Relaxed structures from a DFT study of Sn at the Σ5 (001) twist grain boundary in bcc Mo

They can include metastable forms and reference structures, such as a clean host or a free molecule. Learned potentials proposed many of the starting structures, and made any amorphous part.

A periodic cell (Mo163Sn), relaxed in r2SCAN with the first 32 atoms held:
164
Lattice="9.9636 0 0 0 9.9636 0 -1.9842 1.9842 26.1971" pbc="T T T"
Mo 8.542 0.077 0
Mo 5.398 1.915 0
Mo 3.56 5.059 0
Mo 0.416 6.897 0
Mo 2.547 2.244 0.391
Mo 6.412 4.729 0.389
Mo 7.529 7.226 0.391
Mo 1.431 9.711 0.389
Mo 3.637 0.346 1.726
Mo 0.344 1.646 1.73
Mo 8.619 5.328 1.726
Mo 5.326 6.629 1.73
Mo 7.367 2.426 1.924
Mo 4.48 3.487 1.946
Mo 1.596 4.55 1.923
Mo 2.384 7.408 1.924
Mo 9.462 8.469 1.946
Mo 6.578 9.532 1.923
Mo 4.986 2.981 24.251
Mo 1.066 5.079 24.274
Mo 3.925 5.868 24.273
Mo 0.004 7.963 24.251
Mo 6.049 10.062 24.274
Mo -1.057 10.85 24.273
Mo 1.845 2.138 24.471
Mo -1.837 3.827 24.467
Mo 6.827 7.12 24.471
Mo 3.145 8.81 24.467
Mo 6.228 4.914 25.808
Mo -1.239 6.03 25.807
Mo 1.246 9.896 25.808
Mo 3.743 11.012 25.807
Mo 8.488 0.496 3.414
Mo 5.455 1.498 3.409
Mo 2.483 2.453 3.395
Mo 9.464 3.488 3.403
Mo 6.479 4.523 3.393
Mo 3.506 5.478 3.417
Mo 0.474 6.479 3.409
Mo 7.466 7.436 3.397
Mo 4.481 8.468 3.405
Mo 1.498 9.504 3.392
Mo 3.486 0.49 4.938
Mo 0.492 1.508 4.937
Mo 8.468 5.473 4.94
Mo 5.474 6.488 4.938
Mo 7.466 2.492 4.977
Mo 4.482 3.488 4.995
Mo 1.497 4.486 4.986
Mo 2.486 7.475 4.982
Mo 9.464 8.47 4.995
Mo 6.478 9.465 4.988
Mo 8.467 0.495 6.546
Mo 5.473 1.497 6.54
Mo 2.487 2.494 6.538
Mo 9.462 3.489 6.533
Mo 6.469 4.491 6.533
Mo 0.492 6.479 6.545
Mo 7.471 7.474 6.545
Mo 4.484 8.469 6.537
Mo 1.488 9.472 6.535
Mo 3.487 5.479 6.555
Mo 0.49 1.498 8.083
Mo 7.472 2.497 8.095
Mo 4.48 3.475 8.144
Mo 1.49 4.498 8.142
Mo 8.459 5.489 8.095
Mo 5.473 6.476 8.089
Mo 2.493 7.472 8.101
Mo -0.498 8.463 8.136
Mo 6.473 9.473 8.149
Mo 3.478 10.464 8.084
Mo 5.475 1.502 9.66
Mo 2.49 2.529 9.675
Mo -0.49 3.492 9.654
Mo 6.454 4.491 9.666
Mo 3.475 5.446 9.708
Mo 0.498 6.473 9.681
Mo 7.487 7.518 9.701
Mo 4.507 8.454 9.672
Mo 1.479 9.458 9.655
Mo 8.459 10.428 9.679
Mo 0.475 1.541 11.107
Mo 5.492 6.471 11.147
Mo 3.444 10.406 11.107
Mo 7.55 2.565 11.161
Mo 8.37 5.407 11.168
Mo 2.603 7.51 11.166
Mo -0.366 8.319 11.319
Mo 4.626 3.319 11.366
Mo 1.343 4.619 11.373
Mo 6.286 9.634 11.4
Mo 2.403 2.689 12.69
Mo 3.555 5.192 12.71
Mo 7.423 7.729 12.708
Mo 8.46 10.25 12.691
Mo -0.525 3.149 13.046
Mo 6.405 4.907 13.102
Sn 1.355 9.822 13.098
Mo 4.653 7.937 13.156
Mo 6.695 2.054 13.483
Mo -0.74 5.927 13.485
Mo 1.788 6.96 13.5
Mo 4.181 10.872 13.505
Mo 4.826 3.122 14.831
Mo 1.162 4.796 14.8
Mo 6.111 9.812 14.822
Mo -0.141 8.094 14.879
Mo 4.064 6.052 15.034
Mo 6.908 6.873 15.028
Mo -0.956 11.07 15.028
Mo 1.942 1.946 15.089
Mo 7.971 3.994 15.051
Mo 3.037 8.94 15.088
Mo 6.945 1.977 16.489
Mo -0.011 3.009 16.524
Mo 2.999 3.978 16.531
Mo 5.989 4.956 16.529
Mo -0.948 5.988 16.497
Mo 1.964 6.962 16.517
Mo 4.991 7.976 16.541
Mo 7.971 8.963 16.511
Mo 0.992 9.946 16.541
Mo 4.026 10.956 16.522
Mo 1.009 4.976 18.049
Mo 1.998 1.981 18.114
Mo 4.974 2.983 18.051
Mo 7.973 3.975 18.108
Mo 3.997 5.975 18.101
Mo 6.988 6.961 18.101
Mo -0.001 7.968 18.06
Mo 2.997 8.958 18.115
Mo 5.996 9.957 18.054
Mo -0.992 10.958 18.095
Mo 6.978 1.989 19.64
Mo 1.995 6.969 19.65
Mo 0.005 2.986 19.659
Mo 2.996 3.975 19.654
Mo 5.989 4.971 19.665
Mo -0.992 5.973 19.651
Mo 4.989 7.964 19.663
Mo 7.977 8.958 19.65
Mo 1.007 9.954 19.662
Mo 3.994 10.952 19.659
Mo 4.988 2.984 21.201
Mo 1.001 4.981 21.207
Mo 3.991 5.967 21.219
Mo 0.007 7.965 21.201
Mo 5.985 9.963 21.21
Mo -0.99 10.951 21.214
Mo 1.989 1.987 21.258
Mo 7.988 3.976 21.26
Mo 6.973 6.969 21.256
Mo 3.007 8.957 21.261
Mo 6.978 2.007 22.78
Mo 0.005 2.983 22.793
Mo 2.997 3.957 22.788
Mo 6.022 4.981 22.804
Mo -1.028 5.967 22.8
Mo 1.996 6.989 22.784
Mo 4.988 7.966 22.794
Mo 7.979 8.939 22.788
Mo 1.039 9.962 22.804
Mo 3.953 10.948 22.802

A periodic cell (Mo163Sn), relaxed in r2SCAN with the first 32 atoms held:
164
Lattice="9.9636 0 0 0 9.9636 0 -1.9842 1.9842 26.1971" pbc="T T T"
Mo 8.542 0.077 0
Mo 5.398 1.915 0
Mo 3.56 5.059 0
Mo 0.416 6.897 0
Mo 2.547 2.244 0.391
Mo 6.412 4.729 0.389
Mo 7.529 7.226 0.391
Mo 1.431 9.711 0.389
Mo 3.637 0.346 1.726
Mo 0.344 1.646 1.73
Mo 8.619 5.328 1.726
Mo 5.326 6.629 1.73
Mo 7.367 2.426 1.924
Mo 4.48 3.487 1.946
Mo 1.596 4.55 1.923
Mo 2.384 7.408 1.924
Mo 9.462 8.469 1.946
Mo 6.578 9.532 1.923
Mo 4.986 2.981 24.251
Mo 1.066 5.079 24.274
Mo 3.925 5.868 24.273
Mo 0.004 7.963 24.251
Mo 6.049 10.062 24.274
Mo -1.057 10.85 24.273
Mo 1.845 2.138 24.471
Mo -1.837 3.827 24.467
Mo 6.827 7.12 24.471
Mo 3.145 8.81 24.467
Mo 6.228 4.914 25.808
Mo -1.239 6.03 25.807
Mo 1.246 9.896 25.808
Mo 3.743 11.012 25.807
Mo 8.488 0.492 3.416
Mo 5.457 1.496 3.409
Mo 2.484 2.451 3.398
Mo 9.463 3.485 3.406
Mo 6.478 4.519 3.392
Mo 3.506 5.476 3.413
Mo 0.474 6.478 3.409
Mo 7.465 7.432 3.395
Mo 4.482 8.467 3.405
Mo 1.498 9.503 3.392
Mo 3.487 0.484 4.943
Mo 0.495 1.502 4.938
Mo 8.471 5.467 4.938
Mo 5.476 6.483 4.937
Mo 7.469 2.486 4.98
Mo 4.485 3.482 4.994
Mo 1.499 4.479 4.987
Mo 2.486 7.468 4.978
Mo 9.466 8.466 4.997
Mo 6.48 9.462 4.987
Mo 5.477 1.491 6.545
Mo 2.491 2.485 6.548
Mo -0.493 3.48 6.538
Mo 6.477 4.481 6.529
Mo 3.491 5.469 6.546
Mo 0.497 6.472 6.54
Mo 7.474 7.469 6.538
Mo 4.488 8.463 6.541
Mo 1.492 9.466 6.532
Mo 8.47 10.455 6.554
Mo 0.5 1.493 8.089
Mo 7.48 2.478 8.102
Mo 4.487 3.468 8.145
Mo 1.497 4.49 8.143
Mo 8.466 5.47 8.089
Mo 5.481 6.471 8.082
Mo 2.495 7.467 8.09
Mo 6.475 9.466 8.134
Mo 3.481 10.459 8.095
Mo -0.497 8.456 8.151
Mo 5.479 1.495 9.68
Mo 2.502 2.52 9.706
Mo -0.476 3.476 9.672
Mo 6.468 4.474 9.65
Mo 3.487 5.436 9.68
Mo 0.502 6.467 9.659
Mo 7.481 7.501 9.675
Mo 4.498 8.473 9.661
Mo 1.47 9.477 9.664
Mo 8.453 10.411 9.706
Mo 0.487 1.495 11.146
Mo 5.503 6.426 11.107
Mo 2.532 7.521 11.105
Mo 7.571 2.56 11.167
Mo 8.388 5.401 11.163
Mo 3.372 10.415 11.17
Mo 6.341 9.611 11.323
Mo 4.639 3.342 11.372
Mo 1.35 4.649 11.371
Mo -0.305 8.296 11.397
Mo 2.424 2.775 12.706
Mo 3.58 5.273 12.692
Mo 7.483 7.682 12.687
Mo 8.52 10.201 12.708
Mo -0.422 3.058 13.1
Mo 6.5 4.826 13.06
Sn 4.626 8.104 13.099
Mo 1.327 9.996 13.161
Mo 6.725 2.04 13.482
Mo -0.712 5.912 13.484
Mo 1.804 7.056 13.501
Mo 4.195 10.968 13.501
Mo 4.824 3.161 14.809
Mo 1.157 4.841 14.826
Mo -0.126 8.112 14.828
Mo 6.125 9.835 14.873
Mo 1.922 1.912 15.034
Mo 7.978 3.97 15.05
Mo 6.941 6.857 15.026
Mo -0.924 11.052 15.028
Mo 4.039 6.017 15.089
Mo 2.947 8.989 15.087
Mo 6.932 1.974 16.493
Mo -0.005 3.008 16.523
Mo 2.987 3.986 16.53
Mo 5.995 4.955 16.528
Mo -0.962 5.987 16.493
Mo 1.957 6.971 16.518
Mo 4.992 7.981 16.534
Mo 7.977 8.964 16.51
Mo 0.993 9.952 16.544
Mo 4.019 10.964 16.522
Mo 4.975 2.988 18.047
Mo 1.988 1.987 18.108
Mo 7.975 3.985 18.108
Mo 1.009 4.982 18.055
Mo 3.987 5.979 18.106
Mo 6.977 6.966 18.102
Mo -0.014 7.971 18.051
Mo 2.988 8.967 18.114
Mo 5.984 9.96 18.063
Mo -1.003 10.963 18.094
Mo 6.974 1.99 19.643
Mo -0.997 5.975 19.649
Mo 7.973 8.961 19.65
Mo -0.001 2.99 19.659
Mo 2.99 3.981 19.655
Mo 5.983 4.975 19.664
Mo 1.988 6.975 19.65
Mo 4.982 7.971 19.655
Mo 1 9.961 19.668
Mo 3.987 10.959 19.659
Mo 4.985 2.986 21.199
Mo 0.997 4.983 21.21
Mo 3.986 5.97 21.218
Mo 0.001 7.967 21.202
Mo 5.98 9.965 21.209
Mo -0.996 10.952 21.216
Mo 1.985 1.991 21.259
Mo 7.983 3.979 21.259
Mo 6.965 6.971 21.254
Mo 3.001 8.959 21.26
Mo 6.974 2.008 22.782
Mo 0.003 2.984 22.794
Mo 2.995 3.958 22.788
Mo 6.021 4.981 22.805
Mo -1.031 5.968 22.799
Mo 1.994 6.989 22.784
Mo 4.985 7.965 22.793
Mo 7.976 8.94 22.788
Mo 1.036 9.962 22.805
Mo 3.951 10.948 22.802

A periodic cell (Mo163Sn), relaxed in r2SCAN with the first 32 atoms held:
164
Lattice="9.9636 0 0 0 9.9636 0 -1.9842 1.9842 26.1971" pbc="T T T"
Mo 8.542 0.077 0
Mo 5.398 1.915 0
Mo 3.56 5.059 0
Mo 0.416 6.897 0
Mo 2.547 2.244 0.391
Mo 6.412 4.729 0.389
Mo 7.529 7.226 0.391
Mo 1.431 9.711 0.389
Mo 3.637 0.346 1.726
Mo 0.344 1.646 1.73
Mo 8.619 5.328 1.726
Mo 5.326 6.629 1.73
Mo 7.367 2.426 1.924
Mo 4.48 3.487 1.946
Mo 1.596 4.55 1.923
Mo 2.384 7.408 1.924
Mo 9.462 8.469 1.946
Mo 6.578 9.532 1.923
Mo 4.986 2.981 24.251
Mo 1.066 5.079 24.274
Mo 3.925 5.868 24.273
Mo 0.004 7.963 24.251
Mo 6.049 10.062 24.274
Mo -1.057 10.85 24.273
Mo 1.845 2.138 24.471
Mo -1.837 3.827 24.467
Mo 6.827 7.12 24.471
Mo 3.145 8.81 24.467
Mo 6.228 4.914 25.808
Mo -1.239 6.03 25.807
Mo 1.246 9.896 25.808
Mo 3.743 11.012 25.807
Mo 8.49 0.496 3.413
Mo 5.457 1.497 3.403
Mo 2.482 2.453 3.395
Mo 9.465 3.489 3.404
Mo 6.482 4.522 3.389
Mo 3.506 5.478 3.413
Mo 0.475 6.479 3.407
Mo 7.469 7.435 3.394
Mo 4.482 8.468 3.403
Mo 1.497 9.504 3.392
Mo 3.486 0.488 4.938
Mo 0.496 1.506 4.948
Mo 8.469 5.473 4.947
Mo 5.476 6.488 4.936
Mo 7.471 2.493 4.978
Mo 4.483 3.487 4.997
Mo 1.497 4.484 4.991
Mo 2.486 7.471 4.985
Mo 9.47 8.47 4.998
Mo 6.484 9.466 4.987
Mo 5.478 1.493 6.518
Mo 2.49 2.495 6.534
Mo -0.494 3.489 6.544
Mo 6.474 4.486 6.518
Mo 3.491 5.481 6.542
Mo 0.5 6.481 6.541
Mo 7.477 7.468 6.544
Mo 4.488 8.466 6.536
Mo 1.494 9.475 6.537
Mo 8.473 10.457 6.55
Mo 0.51 1.502 8.1
Mo 7.482 2.492 8.09
Mo 4.474 3.493 8.13
Mo 8.455 5.483 8.102
Mo 5.479 6.484 8.086
Mo 2.505 7.464 8.112
Mo 6.486 9.466 8.129
Mo 3.48 10.461 8.086
Mo 1.485 4.499 8.155
Mo -0.488 8.462 8.151
Mo 5.503 1.448 9.569
Mo 6.46 4.494 9.626
Mo 2.495 2.541 9.688
Mo -0.478 3.491 9.683
Mo 3.463 5.46 9.694
Mo 0.488 6.484 9.664
Mo 7.483 7.527 9.701
Mo 4.51 8.472 9.676
Mo 1.492 9.473 9.681
Mo 8.479 10.425 9.708
Mo 0.51 1.51 11.145
Mo 5.471 6.49 11.137
Mo 7.606 2.54 11.168
Mo 8.334 5.41 11.171
Mo 2.601 7.569 11.175
Mo 3.396 10.431 11.182
Mo 1.263 4.699 11.391
Mo -0.311 8.293 11.377
Mo 6.289 9.632 11.386
Sn 4.852 3.122 11.623
Mo 2.365 2.773 12.717
Mo 3.517 5.262 12.711
Mo 7.414 7.747 12.693
Mo 8.545 10.189 12.69
Mo -0.373 3.031 13.146
Mo 4.599 8.005 13.115
Mo 1.366 9.952 13.147
Mo 6.332 5.014 13.224
Mo 6.809 2.005 13.531
Mo -0.782 5.911 13.472
Mo 1.75 7.053 13.475
Mo 4.199 10.836 13.543
Mo 1.119 4.861 14.835
Mo -0.147 8.096 14.839
Mo 4.87 3.084 14.875
Mo 6.129 9.803 14.851
Mo 1.934 1.903 15.028
Mo 7.97 3.98 15.042
Mo 4.029 6.058 15.017
Mo 6.92 6.875 15.037
Mo 2.982 8.957 15.041
Mo -0.928 11.036 15.038
Mo 6.944 1.983 16.522
Mo -0.005 3.005 16.52
Mo 2.99 3.98 16.492
Mo 5.983 4.954 16.533
Mo -0.961 5.973 16.511
Mo 1.954 6.965 16.503
Mo 4.975 7.979 16.521
Mo 7.976 8.959 16.521
Mo 1.002 9.938 16.524
Mo 4.022 10.953 16.525
Mo 1.995 1.982 18.1
Mo 4.973 2.984 18.054
Mo 7.974 3.975 18.109
Mo 1.008 4.973 18.054
Mo 3.987 5.973 18.09
Mo 6.976 6.96 18.103
Mo -0.007 7.965 18.053
Mo 2.988 8.957 18.104
Mo 5.989 9.952 18.061
Mo -0.992 10.953 18.097
Mo 6.974 1.987 19.65
Mo 2.992 3.975 19.645
Mo 1.993 6.968 19.646
Mo 0.003 2.984 19.659
Mo 5.984 4.971 19.665
Mo -0.994 5.971 19.655
Mo 4.983 7.964 19.657
Mo 7.974 8.957 19.655
Mo 1.004 9.953 19.662
Mo 3.989 10.952 19.658
Mo 4.984 2.982 21.201
Mo 1 4.978 21.208
Mo 3.987 5.967 21.213
Mo 0.003 7.963 21.2
Mo 5.982 9.961 21.209
Mo -0.994 10.948 21.216
Mo 1.986 1.986 21.254
Mo 7.985 3.975 21.258
Mo 6.968 6.968 21.256
Mo 3.003 8.957 21.256
Mo 6.976 2.006 22.783
Mo 0.004 2.982 22.793
Mo 2.996 3.957 22.786
Mo 6.021 4.979 22.804
Mo -1.03 5.966 22.8
Mo 1.994 6.987 22.783
Mo 4.985 7.963 22.792
Mo 7.977 8.939 22.789
Mo 1.039 9.961 22.804
Mo 3.952 10.947 22.801

A periodic cell (Mo163Sn), relaxed in r2SCAN with the first 32 atoms held:
164
Lattice="9.9636 0 0 0 9.9636 0 -1.9842 1.9842 26.1971" pbc="T T T"
Mo 8.542 0.077 0
Mo 5.398 1.915 0
Mo 3.56 5.059 0
Mo 0.416 6.897 0
Mo 2.547 2.244 0.391
Mo 6.412 4.729 0.389
Mo 7.529 7.226 0.391
Mo 1.431 9.711 0.389
Mo 3.637 0.346 1.726
Mo 0.344 1.646 1.73
Mo 8.619 5.328 1.726
Mo 5.326 6.629 1.73
Mo 7.367 2.426 1.924
Mo 4.48 3.487 1.946
Mo 1.596 4.55 1.923
Mo 2.384 7.408 1.924
Mo 9.462 8.469 1.946
Mo 6.578 9.532 1.923
Mo 4.986 2.981 24.251
Mo 1.066 5.079 24.274
Mo 3.925 5.868 24.273
Mo 0.004 7.963 24.251
Mo 6.049 10.062 24.274
Mo -1.057 10.85 24.273
Mo 1.845 2.138 24.471
Mo -1.837 3.827 24.467
Mo 6.827 7.12 24.471
Mo 3.145 8.81 24.467
Mo 6.228 4.914 25.808
Mo -1.239 6.03 25.807
Mo 1.246 9.896 25.808
Mo 3.743 11.012 25.807
Mo 8.489 0.495 3.413
Mo 5.455 1.497 3.403
Mo 2.482 2.451 3.395
Mo 9.464 3.486 3.405
Mo 6.48 4.521 3.391
Mo 3.504 5.476 3.414
Mo 0.475 6.478 3.408
Mo 7.467 7.433 3.394
Mo 4.481 8.467 3.402
Mo 1.496 9.502 3.392
Mo 3.484 0.486 4.938
Mo 0.492 1.504 4.947
Mo 8.47 5.47 4.946
Mo 5.477 6.484 4.938
Mo 7.469 2.492 4.979
Mo 4.479 3.483 4.994
Mo 1.495 4.481 4.99
Mo 2.488 7.468 4.985
Mo 9.467 8.467 4.998
Mo 6.481 9.463 4.99
Mo 5.473 1.494 6.518
Mo 2.489 2.49 6.543
Mo 9.465 3.479 6.541
Mo 6.47 4.487 6.532
Mo 0.488 6.47 6.541
Mo 7.471 7.466 6.534
Mo 4.485 8.467 6.524
Mo 1.489 9.465 6.539
Mo 8.471 10.452 6.542
Mo 3.484 5.48 6.551
Mo 0.482 1.486 8.1
Mo 7.478 2.489 8.093
Mo 4.475 3.483 8.13
Mo 1.485 4.486 8.148
Mo 8.453 5.486 8.105
Mo 5.476 6.469 8.086
Mo 2.501 7.468 8.108
Mo 6.486 9.457 8.127
Mo 3.476 10.459 8.084
Mo -0.488 8.45 8.157
Mo 5.455 1.538 9.571
Mo 4.503 8.457 9.632
Mo 2.481 2.525 9.704
Mo -0.493 3.478 9.686
Mo 6.452 4.478 9.67
Mo 3.478 5.421 9.704
Mo 0.509 6.468 9.663
Mo 7.497 7.488 9.69
Mo 1.477 9.46 9.678
Mo 8.466 10.408 9.688
Mo 0.488 1.478 11.145
Mo 5.49 6.459 11.137
Mo 7.562 2.516 11.179
Mo 8.358 5.379 11.178
Mo 2.625 7.537 11.167
Mo 3.354 10.407 11.174
Mo 4.671 3.32 11.381
Mo 1.309 4.657 11.38
Mo -0.265 8.251 11.388
Sn 6.112 9.829 11.626
Mo 2.416 2.761 12.688
Mo 3.548 5.203 12.696
Mo 7.444 7.686 12.711
Mo 8.6 10.177 12.718
Mo -0.365 2.999 13.143
Mo 6.368 4.942 13.114
Mo 1.379 9.916 13.145
Mo 4.632 7.934 13.22
Mo 6.767 2.115 13.54
Mo -0.743 5.899 13.478
Mo 1.786 7.041 13.471
Mo 4.16 10.946 13.536
Mo 1.153 4.849 14.834
Mo -0.116 8.087 14.838
Mo 4.839 3.144 14.856
Mo 6.097 9.86 14.871
Mo 1.932 1.911 15.037
Mo 7.987 3.992 15.041
Mo 4.049 6.071 15.037
Mo 6.94 6.888 15.017
Mo 3 8.969 15.042
Mo -0.93 11.042 15.027
Mo 6.945 1.993 16.52
Mo 0.002 3.009 16.518
Mo 2.993 3.987 16.521
Mo 5.993 4.967 16.526
Mo -0.95 5.982 16.507
Mo 1.964 6.974 16.507
Mo 4.984 7.992 16.527
Mo 7.978 8.965 16.493
Mo 1.009 9.942 16.524
Mo 4.022 10.963 16.527
Mo 1.998 1.989 18.104
Mo 4.978 2.994 18.058
Mo 7.98 3.985 18.104
Mo 1.01 4.98 18.056
Mo 3.994 5.982 18.096
Mo 6.982 6.97 18.098
Mo -0.005 7.973 18.05
Mo 2.994 8.966 18.109
Mo 5.994 9.963 18.057
Mo -0.989 10.961 18.092
Mo 6.977 1.993 19.649
Mo 1.996 6.975 19.647
Mo 7.977 8.962 19.645
Mo 0.004 2.989 19.657
Mo 2.995 3.981 19.655
Mo 5.989 4.978 19.663
Mo -0.99 5.977 19.654
Mo 4.987 7.971 19.66
Mo 1.005 9.959 19.664
Mo 3.991 10.958 19.659
Mo 4.988 2.988 21.201
Mo 1.002 4.984 21.207
Mo 3.991 5.972 21.216
Mo 0.006 7.969 21.2
Mo 5.985 9.966 21.208
Mo -0.991 10.953 21.214
Mo 1.989 1.991 21.257
Mo 7.987 3.979 21.257
Mo 6.972 6.973 21.254
Mo 3.006 8.961 21.258
Mo 6.977 2.008 22.783
Mo 0.005 2.984 22.792
Mo 2.998 3.959 22.789
Mo 6.023 4.983 22.804
Mo -1.028 5.968 22.8
Mo 1.996 6.989 22.783
Mo 4.987 7.967 22.793
Mo 7.979 8.941 22.785
Mo 1.04 9.963 22.805
Mo 3.953 10.95 22.801

A periodic cell (Mo163Sn), relaxed in r2SCAN with the first 32 atoms held:
164
Lattice="9.9636 0 0 0 9.9636 0 -1.9842 1.9842 26.1971" pbc="T T T"
Mo 8.542 0.077 0
Mo 5.398 1.915 0
Mo 3.56 5.059 0
Mo 0.416 6.897 0
Mo 2.547 2.244 0.391
Mo 6.412 4.729 0.389
Mo 7.529 7.226 0.391
Mo 1.431 9.711 0.389
Mo 3.637 0.346 1.726
Mo 0.344 1.646 1.73
Mo 8.619 5.328 1.726
Mo 5.326 6.629 1.73
Mo 7.367 2.426 1.924
Mo 4.48 3.487 1.946
Mo 1.596 4.55 1.923
Mo 2.384 7.408 1.924
Mo 9.462 8.469 1.946
Mo 6.578 9.532 1.923
Mo 4.986 2.981 24.251
Mo 1.066 5.079 24.274
Mo 3.925 5.868 24.273
Mo 0.004 7.963 24.251
Mo 6.049 10.062 24.274
Mo -1.057 10.85 24.273
Mo 1.845 2.138 24.471
Mo -1.837 3.827 24.467
Mo 6.827 7.12 24.471
Mo 3.145 8.81 24.467
Mo 6.228 4.914 25.808
Mo -1.239 6.03 25.807
Mo 1.246 9.896 25.808
Mo 3.743 11.012 25.807
Mo 8.487 0.494 3.414
Mo 5.455 1.495 3.404
Mo 2.482 2.451 3.391
Mo 9.463 3.486 3.401
Mo 6.479 4.519 3.39
Mo 3.506 5.476 3.413
Mo 0.472 6.478 3.404
Mo 7.464 7.432 3.393
Mo 4.481 8.468 3.399
Mo 1.497 9.502 3.389
Mo 0.491 1.501 4.936
Mo 8.468 5.466 4.938
Mo 5.476 6.483 4.942
Mo 3.484 0.486 4.951
Mo 7.464 2.486 4.986
Mo 4.481 3.482 4.99
Mo 1.495 4.478 4.992
Mo 2.486 7.468 4.977
Mo 9.466 8.463 4.999
Mo 6.478 9.46 4.986
Mo 5.471 1.489 6.529
Mo 2.487 2.486 6.529
Mo -0.494 3.483 6.535
Mo 6.473 4.474 6.53
Mo 3.487 5.469 6.55
Mo 0.491 6.478 6.538
Mo 7.463 7.465 6.542
Mo 4.479 8.461 6.522
Mo 1.485 9.467 6.523
Mo 8.466 10.451 6.553
Mo 0.48 1.492 8.077
Mo 7.475 2.481 8.102
Mo 4.489 3.483 8.134
Mo 1.485 4.49 8.142
Mo 8.458 5.471 8.094
Mo 5.479 6.468 8.082
Mo 2.488 7.458 8.084
Mo -0.51 8.447 8.14
Mo 6.481 9.462 8.139
Mo 3.477 10.461 8.113
Mo 5.505 1.507 9.62
Mo 4.524 8.437 9.621
Mo 1.436 9.437 9.614
Mo 2.478 2.559 9.66
Mo -0.487 3.475 9.672
Mo 6.457 4.484 9.67
Mo 3.48 5.433 9.702
Mo 0.502 6.468 9.669
Mo 7.491 7.515 9.712
Mo 8.446 10.408 9.72
Mo 0.51 1.502 11.137
Mo 5.487 6.449 11.143
Mo 2.598 7.495 11.136
Mo 7.58 2.552 11.179
Mo 8.376 5.403 11.169
Sn 3.377 10.365 11.256
Mo 4.648 3.305 11.371
Mo 1.318 4.647 11.39
Mo -0.285 8.301 11.389
Mo 6.243 9.631 11.415
Mo 2.429 2.732 12.696
Mo 3.546 5.211 12.701
Mo 7.449 7.723 12.676
Mo 8.479 10.198 12.674
Mo -0.427 3.03 13.102
Mo 6.42 4.919 13.068
Mo 4.737 7.898 13.254
Mo 1.163 10.042 13.334
Mo 6.74 2.074 13.503
Mo -0.733 5.91 13.484
Mo 1.797 7.042 13.464
Mo 4.235 10.935 13.67
Mo 4.843 3.171 14.849
Mo 1.169 4.837 14.813
Mo -0.115 8.107 14.832
Mo 6.136 9.803 14.836
Mo 7.982 3.998 15.046
Mo 4.063 6.076 15.025
Mo 6.941 6.88 15.033
Mo 2.999 8.971 15.003
Mo -0.962 11.049 15.041
Mo 1.916 1.931 15.062
Mo 6.943 1.995 16.51
Mo -0.009 3.01 16.523
Mo 2.994 3.995 16.533
Mo 5.997 4.974 16.531
Mo -0.947 5.984 16.506
Mo 1.968 6.985 16.491
Mo 4.988 7.992 16.532
Mo 7.987 8.966 16.52
Mo 1.009 9.952 16.544
Mo 4.023 10.969 16.544
Mo 1.998 1.991 18.115
Mo 4.981 2.998 18.056
Mo 7.98 3.988 18.11
Mo 1.012 4.989 18.052
Mo 3.993 5.985 18.095
Mo 6.982 6.97 18.1
Mo -0.004 7.976 18.051
Mo 2.993 8.966 18.098
Mo 5.996 9.961 18.058
Mo -0.989 10.965 18.097
Mo 1.998 6.977 19.645
Mo 6.977 1.994 19.65
Mo 0.005 2.991 19.659
Mo 2.997 3.983 19.659
Mo 5.99 4.981 19.666
Mo -0.986 5.979 19.657
Mo 4.989 7.974 19.663
Mo 7.979 8.963 19.654
Mo 1.007 9.96 19.67
Mo 3.992 10.959 19.663
Mo 4.989 2.989 21.202
Mo 1.002 4.985 21.207
Mo 3.99 5.973 21.215
Mo 0.005 7.969 21.201
Mo 5.985 9.966 21.21
Mo -0.991 10.954 21.217
Mo 1.989 1.991 21.258
Mo 7.988 3.981 21.258
Mo 6.971 6.972 21.253
Mo 3.006 8.962 21.257
Mo 6.978 2.009 22.785
Mo 0.006 2.985 22.794
Mo 2.998 3.959 22.791
Mo 6.023 4.982 22.806
Mo -1.028 5.969 22.802
Mo 1.996 6.99 22.784
Mo 4.987 7.967 22.795
Mo 7.979 8.941 22.789
Mo 1.041 9.963 22.806
Mo 3.953 10.95 22.801
